Relaxed surfaces of FeNiRu7Te8Zr8 (F-43m)

Miller indices refer to the conventional cell with roughly a = 12.5 Å. A slab's termination, or an adsorbate's site, needn't be the most stable one. Unless it was free, the lattice is the bulk crystal's, which may come from another functional.

A (110) slab (3 Fe, 3 Ni, 21 Ru, 24 Te and 24 Zr atoms), relaxed in r2SCAN+rVV10 with the first 25 atoms held:
75
Lattice="8.8522 0 0 0 12.5188 0 0 0 26.1283" pbc="T T F"
Te 4.426 4.723 11.949
Zr 4.426 7.78 11.926
Zr 4.426 1.567 11.992
Ru 2.221 3.13 11.997
Ru 6.631 3.13 11.997
Te 0 4.697 11.993
Zr 0 7.826 11.986
Ru 2.205 9.389 11.981
Ru 6.647 9.389 11.981
Te 0 10.982 12.029
Te 4.426 10.957 11.985
Zr 0 1.52 12.052
Fe 0 0 14.202
Ru 4.426 0.011 14.202
Te 2.173 1.537 14.202
Te 6.679 1.537 14.202
Zr 2.216 4.693 14.202
Zr 6.636 4.693 14.202
Ru 4.426 6.248 14.202
Ru 0 6.259 14.202
Te 2.209 7.821 14.202
Te 6.643 7.821 14.202
Ni 4.426 9.389 14.202
Zr 2.15 10.999 14.202
Zr 6.702 10.999 14.202
Te 0 4.822 7.058
Te 0 11.047 7.383
Te 4.426 11.077 7.377
Te 4.426 4.863 7.468
Zr 0 1.589 7.637
Zr 4.426 1.642 7.686
Zr 4.426 7.839 7.731
Zr 0 7.855 7.681
Ru 2.179 3.128 7.762
Ru 6.673 3.128 7.762
Ru 2.216 9.343 7.767
Ru 6.637 9.343 7.767
Ni 0 3.739 9.268
Zr 2.32 4.716 9.744
Zr 6.532 4.716 9.744
Zr 2.207 10.9 9.717
Zr 6.645 10.9 9.717
Ru 0 0.018 9.802
Ru 4.426 0.053 9.77
Te 2.204 1.525 9.813
Te 6.648 1.525 9.813
Ru 0 6.32 9.779
Fe 4.426 6.356 9.799
Te 2.246 7.758 9.808
Te 6.607 7.758 9.808
Zr 0 1.457 16.319
Te 0 4.672 16.348
Te 0 10.959 16.35
Ru 2.222 3.154 16.416
Ru 6.63 3.154 16.416
Te 4.426 4.684 16.407
Ru 2.203 9.454 16.411
Ru 6.649 9.454 16.411
Te 4.426 10.944 16.415
Zr 4.426 1.538 16.492
Zr 4.426 7.747 16.517
Zr 0 7.78 16.498
Ni 0 3.081 18.335
Ru 0 0.067 18.42
Fe 4.426 6.254 18.359
Ru 0 6.136 18.483
Zr 2.191 11.019 18.527
Zr 6.662 11.019 18.527
Ru 4.426 12.476 18.495
Zr 2.307 4.738 18.572
Zr 6.545 4.738 18.572
Te 2.263 7.858 18.76
Te 6.589 7.858 18.76
Te 2.245 1.711 18.915
Te 6.607 1.711 18.915

A (110) slab (3 Fe, 3 Ni, 21 Ru, 24 Te and 24 Zr atoms), relaxed in r2SCAN+rVV10:
75
Lattice="8.8522 0 0 0 12.5188 0 0 0 28.4044" pbc="T T F"
Te 0 4.678 7.437
Te 4.426 4.707 7.608
Zr 0 1.511 7.689
Zr 4.426 1.626 7.742
Ru 2.172 3.049 7.847
Ru 6.68 3.049 7.847
Ni 0 3.428 9.637
Te 2.267 7.868 9.663
Te 6.585 7.868 9.663
Te 2.219 1.462 9.844
Te 6.633 1.462 9.844
Zr 2.313 4.801 9.782
Zr 6.539 4.801 9.782
Ru 0 6.232 9.828
Zr 2.198 10.886 9.783
Zr 6.654 10.886 9.783
Ru 4.426 12.5 9.835
Fe 4.426 6.261 9.888
Ru 0 12.477 9.865
Zr 0 7.807 11.905
Zr 4.426 7.765 11.868
Zr 0 1.524 12.034
Zr 4.426 1.57 12.01
Ru 2.204 3.119 12.013
Ru 6.648 3.119 12.013
Te 0 4.719 11.997
Te 4.426 4.726 11.967
Ru 2.222 9.438 11.996
Ru 6.63 9.438 11.996
Te 4.426 10.939 11.971
Te 0 10.953 12.06
Fe 0 0.012 14.202
Te 2.159 1.534 14.202
Te 6.693 1.534 14.202
Zr 2.221 4.704 14.202
Zr 6.631 4.704 14.202
Ru 0 6.243 14.202
Ru 4.426 6.301 14.202
Te 2.161 7.814 14.202
Te 6.691 7.814 14.202
Ni 4.426 9.278 14.202
Zr 2.156 11.013 14.202
Zr 6.696 11.013 14.202
Ru 4.426 12.509 14.202
Te 0 10.953 16.344
Zr 0 1.524 16.37
Zr 4.426 1.57 16.394
Ru 2.204 3.119 16.391
Ru 6.648 3.119 16.391
Te 0 4.719 16.408
Te 4.426 4.726 16.437
Ru 2.222 9.438 16.408
Ru 6.63 9.438 16.408
Te 4.426 10.939 16.434
Zr 0 7.807 16.499
Zr 4.426 7.765 16.537
Fe 4.426 6.261 18.516
Ru 0 12.477 18.539
Te 2.219 1.462 18.561
Te 6.633 1.462 18.561
Zr 2.313 4.801 18.623
Zr 6.539 4.801 18.623
Ru 0 6.232 18.576
Zr 2.198 10.886 18.621
Zr 6.654 10.886 18.621
Ru 4.426 12.5 18.57
Te 2.267 7.868 18.741
Te 6.585 7.868 18.741
Ni 0 3.428 18.767
Ru 2.172 3.049 20.557
Ru 6.68 3.049 20.557
Zr 0 1.511 20.716
Zr 4.426 1.626 20.662
Te 4.426 4.707 20.796
Te 0 4.678 20.968

A (111) slab (2 Fe, 2 Ni, 14 Ru, 16 Te and 16 Zr atoms), relaxed in r2SCAN+rVV10 with the first 24 atoms held:
50
Lattice="8.8522 0 0 -4.4261 7.6662 0 0 0 27.7307" pbc="T T F"
Te 0 0 11.07
Te 4.426 0.005 11.12
Te 2.217 3.831 11.12
Te 6.635 3.831 11.12
Ru 0 2.546 12.029
Ru 4.426 2.555 12.022
Ru -2.221 6.393 12.029
Ru 2.221 6.393 12.029
Zr 2.21 1.276 12.927
Zr 6.642 1.276 12.927
Zr 4.426 5.114 12.927
Zr 0 5.111 13.003
Te 0 2.601 14.749
Te 4.426 2.555 14.728
Te -2.173 6.366 14.749
Te 2.173 6.366 14.749
Ru 2.205 1.273 15.63
Ru 6.647 1.273 15.63
Fe 0 5.111 15.636
Ru 4.426 5.12 15.63
Zr 0 0 16.536
Zr -2.15 3.87 16.514
Zr 2.15 3.87 16.514
Zr 0 7.593 16.514
Te 0 5.111 7.5
Te 2.162 1.248 7.593
Te 6.69 1.248 7.593
Te 4.426 5.17 7.593
Fe 0 0 8.459
Ru -2.211 3.834 8.477
Ru 2.211 3.834 8.477
Ru 0 7.664 8.477
Zr 0 2.471 9.269
Zr 4.426 2.555 9.279
Zr -2.286 6.431 9.269
Zr 2.286 6.431 9.269
Ni 0 5.111 10.03
Ni 4.426 2.555 17.73
Te 0 5.111 18.299
Te 2.187 1.263 18.389
Te 6.665 1.263 18.389
Te 4.426 5.141 18.389
Ru -2.209 3.836 19.197
Ru 2.209 3.836 19.197
Ru 0 7.661 19.197
Ru 0 0 19.251
Zr 0 2.592 20.107
Zr -2.182 6.37 20.107
Zr 2.182 6.37 20.107
Zr 4.426 2.555 20.221

A (331) slab (4 Fe, 4 Ni, 28 Ru, 32 Te and 32 Zr atoms), relaxed in r2SCAN+rVV10 with the first 38 atoms held:
100
Lattice="8.8522 0 0 4.4261 19.2928 0 0 0 27.2713" pbc="T T F"
Ni 8.852 4.062 11.443
Te 2.217 2.536 11.802
Te 6.635 2.536 11.802
Te 4.426 12.187 11.797
Te 8.852 12.221 11.834
Ru 4.426 1.015 12.161
Ru 8.852 1.004 12.163
Ru 6.647 10.66 12.153
Ru 11.057 10.66 12.153
Zr 4.426 9.081 12.468
Zr 8.852 9.14 12.517
Zr 6.636 18.783 12.52
Zr 11.068 18.783 12.52
Te 4.426 6.111 13.192
Te 8.852 6.096 13.241
Te 6.679 15.711 13.244
Te 11.025 15.711 13.244
Ru 2.221 4.571 13.604
Ru 6.631 4.571 13.604
Ru 4.426 14.227 13.594
Fe 8.852 14.216 13.597
Zr 6.702 12.736 13.945
Zr 11.002 12.736 13.945
Zr 4.426 3.049 13.958
Zr 8.852 3.017 14.027
Ni 4.426 11.17 14.315
Te 4.426 0.002 14.669
Te 8.852 0.037 14.706
Te 6.643 9.644 14.674
Te 11.061 9.644 14.674
Ru 4.426 8.112 15.035
Ru 8.852 8.123 15.033
Ru 6.631 17.768 15.025
Ru 11.073 17.768 15.025
Zr 8.852 16.189 15.34
Zr 2.216 6.598 15.392
Zr 6.636 6.598 15.392
Zr 4.426 16.248 15.389
Te 2.175 1.31 7.588
Te 6.678 1.31 7.588
Ru 8.852 19.07 8.051
Fe 4.426 19.259 8.139
Zr 6.526 17.679 8.254
Zr 11.178 17.679 8.254
Te 6.607 14.708 8.636
Te 11.097 14.708 8.636
Ni 8.852 16.226 8.823
Te 8.852 5.023 9
Te 4.426 5.071 9.071
Ru 2.239 3.498 9.343
Ru 6.613 3.498 9.343
Ru 4.426 13.145 9.42
Ru 8.852 13.287 9.465
Zr 8.852 1.931 9.587
Zr 4.426 1.97 9.595
Zr 6.656 11.708 9.724
Zr 11.048 11.708 9.724
Te 2.269 8.662 10.26
Te 6.584 8.662 10.26
Te 4.426 18.232 10.398
Te 8.852 18.235 10.459
Ru 6.631 16.744 10.729
Ru 11.074 16.744 10.729
Fe 4.426 7.071 10.793
Ru 8.852 7.087 10.802
Zr 4.426 15.165 11.009
Zr 2.285 5.689 11.061
Zr 6.567 5.689 11.061
Zr 8.852 15.142 11.19
Te 8.852 13.178 16.045
Te 2.186 3.495 16.083
Te 6.667 3.495 16.083
Te 4.426 13.195 16.155
Fe 8.852 2.115 16.416
Ru 6.62 11.69 16.406
Ru 11.084 11.69 16.406
Ru 4.426 2.072 16.46
Zr 2.107 0.547 16.838
Zr 6.746 0.547 16.838
Zr 8.852 10.151 16.827
Zr 4.426 10.114 16.898
Te 6.648 16.69 17.508
Te 11.057 16.69 17.508
Ni 8.852 18.917 17.529
Ru 2.213 5.503 17.692
Ru 6.639 5.503 17.692
Te 4.426 7.218 17.698
Te 8.852 7.241 17.694
Ru 8.852 15.178 17.826
Ru 4.426 15.228 17.875
Zr 4.426 4.084 18.131
Zr 8.852 4.055 18.077
Zr 6.669 13.671 18.219
Zr 11.035 13.671 18.219
Te 8.852 1.212 19.019
Ru 6.671 18.716 19.127
Ru 11.034 18.716 19.127
Te 4.426 1.253 19.393
Zr 4.426 17.332 19.501
Zr 8.852 17.249 19.571

A (211) slab (5 Fe, 5 Ni, 35 Ru, 40 Te and 40 Zr atoms), relaxed in r2SCAN+rVV10 with the first 50 atoms held:
125
Lattice="8.8522 0 0 0 21.6833 0 0 0 26.6086" pbc="T T F"
Te 4.426 0.887 11.324
Te 0 0.908 11.37
Ru 0 3.614 11.37
Ru 4.426 3.607 11.379
Zr 0 6.328 11.37
Zr 4.426 6.35 11.442
Te 4.426 11.743 11.365
Te 0 11.794 11.37
Fe 0 14.456 11.37
Ru 4.426 14.462 11.36
Zr 0 17.089 11.37
Zr 4.426 17.165 11.366
Ni 0 19.876 11.37
Zr 2.216 2.709 12.649
Zr 6.636 2.709 12.649
Ru 2.205 10.835 12.643
Ru 6.647 10.835 12.643
Zr 2.15 13.578 12.611
Zr 6.702 13.578 12.611
Te 2.217 18.971 12.65
Te 6.635 18.971 12.65
Ru 2.221 0.007 12.652
Ru 6.631 0.007 12.652
Te 2.253 8.115 12.67
Te 6.599 8.115 12.67
Te 0 4.516 13.92
Te 4.426 4.566 13.925
Ru 0 7.234 13.916
Fe 4.426 7.228 13.925
Zr 0 9.937 13.922
Zr 4.426 9.861 13.925
Ni 4.426 12.649 13.925
Te 0 15.343 13.879
Te 4.426 15.364 13.925
Ru 0 18.063 13.934
Ru 4.426 18.069 13.925
Zr 4.426 20.783 13.925
Zr 0 20.806 13.998
Te 2.173 0.887 15.226
Te 6.679 0.887 15.226
Ru 2.221 3.607 15.198
Ru 6.631 3.607 15.198
Zr 2.276 6.35 15.166
Zr 6.576 6.35 15.166
Te 2.209 11.743 15.205
Te 6.643 11.743 15.205
Ru 2.205 14.462 15.207
Ru 6.647 14.462 15.207
Zr 2.21 17.165 15.204
Zr 6.642 17.165 15.204
Ni 4.426 4.774 6.926
Te 2.291 0.874 7.548
Te 6.562 0.874 7.548
Te 2.216 11.804 7.479
Te 6.636 11.804 7.479
Ru 2.254 3.656 7.716
Ru 6.599 3.656 7.716
Zr 2.477 6.226 7.666
Zr 6.375 6.226 7.666
Zr 2.359 17.047 7.708
Zr 6.493 17.047 7.708
Ru 2.196 14.564 7.756
Ru 6.657 14.564 7.756
Te 0 18.907 8.581
Te 0 8.089 8.669
Zr 0 2.692 8.768
Zr 4.426 2.708 8.821
Te 4.426 8.245 8.813
Zr 0 13.585 8.841
Zr 4.426 13.652 8.772
Te 4.426 19.099 8.758
Fe 4.426 0.016 8.919
Ru 0 10.891 8.907
Ru 4.426 10.923 8.867
Ru 0 21.658 8.94
Zr 2.273 20.823 10.032
Zr 6.579 20.823 10.032
Ru 2.236 7.182 10.085
Ru 6.616 7.182 10.085
Zr 2.187 9.98 10.052
Zr 6.665 9.98 10.052
Ru 2.215 18.008 10.063
Ru 6.638 18.008 10.063
Te 2.202 4.505 10.155
Te 6.65 4.505 10.155
Te 2.149 15.324 10.199
Te 6.703 15.324 10.199
Te 4.426 8.146 16.427
Ru 4.426 10.798 16.428
Te 4.426 18.982 16.404
Fe 0 21.649 16.391
Ru 4.426 21.663 16.428
Zr 0 2.656 16.493
Zr 4.426 2.693 16.539
Ni 0 5.566 16.5
Te 0 8.22 16.514
Ru 0 10.827 16.458
Zr 0 13.593 16.547
Te 0 19.068 16.498
Zr 4.426 13.6 16.6
Ru 2.207 7.201 17.676
Ru 6.645 7.201 17.676
Ru 2.211 18.097 17.735
Ru 6.641 18.097 17.735
Te 2.257 4.521 17.791
Te 6.595 4.521 17.791
Zr 2.222 9.996 17.838
Zr 6.63 9.996 17.838
Te 2.262 15.388 17.802
Te 6.59 15.388 17.802
Zr 2.139 20.854 17.8
Zr 6.713 20.854 17.8
Fe 4.426 14.543 18.731
Ni 4.426 19.704 18.727
Ru 0 3.799 18.773
Ru 0 14.626 18.844
Ru 4.426 3.728 18.899
Zr 4.426 6.352 18.926
Zr 0 17.194 18.938
Te 0 0.858 18.951
Zr 0 6.358 19.029
Te 4.426 11.765 19.046
Zr 4.426 17.152 19.016
Te 4.426 0.689 19.124
Te 0 11.672 19.089

A (110) slab (5 Fe, 5 Ni, 35 Ru, 40 Te and 40 Zr atoms), relaxed in r2SCAN+rVV10 with the first 37 atoms held:
125
Lattice="8.8522 0 0 0 12.5188 0 0 0 37.2566" pbc="T T F"
Zr 0 1.52 16.352
Zr 4.426 1.567 16.413
Ru 2.221 3.13 16.407
Ru 6.631 3.13 16.407
Te 0 4.697 16.411
Zr 0 7.826 16.418
Ru 2.205 9.389 16.423
Ru 6.647 9.389 16.423
Te 0 10.982 16.375
Te 4.426 10.957 16.419
Te 4.426 4.723 16.455
Zr 4.426 7.78 16.478
Ru 4.426 0 18.628
Te 2.217 1.562 18.628
Te 6.635 1.562 18.628
Ni 0 3.13 18.628
Zr 2.276 4.739 18.628
Zr 6.576 4.739 18.628
Ru 0 6.271 18.628
Fe 4.426 6.259 18.628
Te 2.253 7.796 18.628
Te 6.599 7.796 18.628
Zr 2.21 10.952 18.628
Zr 6.642 10.952 18.628
Ru 0 12.507 18.628
Zr 4.426 1.567 20.844
Ru 2.221 3.13 20.849
Ru 6.631 3.13 20.849
Te 0 4.697 20.845
Te 4.426 4.723 20.802
Zr 0 7.826 20.839
Zr 4.426 7.78 20.778
Ru 2.205 9.389 20.833
Ru 6.647 9.389 20.833
Te 4.426 10.957 20.837
Zr 0 1.52 20.904
Te 0 10.982 20.881
Te 0 4.638 7.411
Te 4.426 4.656 7.592
Zr 0 1.471 7.694
Zr 4.426 1.583 7.744
Ru 2.172 3.012 7.837
Ru 6.68 3.012 7.837
Ni 0 3.414 9.612
Te 2.251 7.849 9.641
Te 6.601 7.849 9.641
Te 2.215 1.441 9.847
Te 6.637 1.441 9.847
Zr 2.309 4.77 9.764
Zr 6.544 4.77 9.764
Ru 0 6.206 9.822
Fe 4.426 6.201 9.833
Zr 2.202 10.865 9.786
Zr 6.65 10.865 9.786
Ru 4.426 12.482 9.839
Ru 0 12.452 9.881
Zr 4.426 7.705 11.785
Zr 0 7.783 11.898
Zr 0 1.5 12.039
Zr 4.426 1.554 12.008
Ru 2.205 3.098 12.019
Ru 6.647 3.098 12.019
Te 0 4.695 11.987
Te 4.426 4.693 11.951
Ru 2.218 9.413 11.986
Ru 6.634 9.413 11.986
Te 4.426 10.929 11.99
Te 0 10.928 12.078
Ni 4.426 9.114 13.885
Ru 4.426 0.007 14.227
Te 2.164 1.525 14.209
Te 6.688 1.525 14.209
Zr 2.22 4.691 14.19
Zr 6.632 4.691 14.19
Ru 0 6.234 14.202
Ru 4.426 6.252 14.203
Te 2.182 7.808 14.192
Te 6.67 7.808 14.192
Zr 2.172 10.988 14.218
Zr 6.68 10.988 14.218
Fe 0 12.513 14.231
Ru 4.426 0.007 23.03
Te 2.164 1.525 23.047
Te 6.688 1.525 23.047
Zr 2.172 10.988 23.039
Zr 6.68 10.988 23.039
Fe 0 12.513 23.025
Zr 2.22 4.691 23.067
Zr 6.632 4.691 23.067
Ru 0 6.234 23.055
Ru 4.426 6.252 23.053
Te 2.182 7.808 23.064
Te 6.67 7.808 23.064
Ni 4.426 9.114 23.372
Zr 0 1.5 25.217
Zr 4.426 1.554 25.249
Ru 2.205 3.098 25.238
Ru 6.647 3.098 25.238
Te 0 10.928 25.178
Te 0 4.695 25.27
Te 4.426 4.693 25.305
Ru 2.218 9.413 25.27
Ru 6.634 9.413 25.27
Te 4.426 10.929 25.266
Zr 0 7.783 25.359
Zr 4.426 7.705 25.472
Te 2.215 1.441 27.41
Te 6.637 1.441 27.41
Ru 0 6.206 27.435
Fe 4.426 6.201 27.424
Ru 0 12.452 27.376
Ru 4.426 12.482 27.418
Zr 2.309 4.77 27.492
Zr 6.544 4.77 27.492
Zr 2.202 10.865 27.471
Zr 6.65 10.865 27.471
Ni 0 3.414 27.645
Te 2.251 7.849 27.616
Te 6.601 7.849 27.616
Ru 2.172 3.012 29.42
Ru 6.68 3.012 29.42
Zr 4.426 1.583 29.513
Zr 0 1.471 29.562
Te 4.426 4.656 29.665
Te 0 4.638 29.846
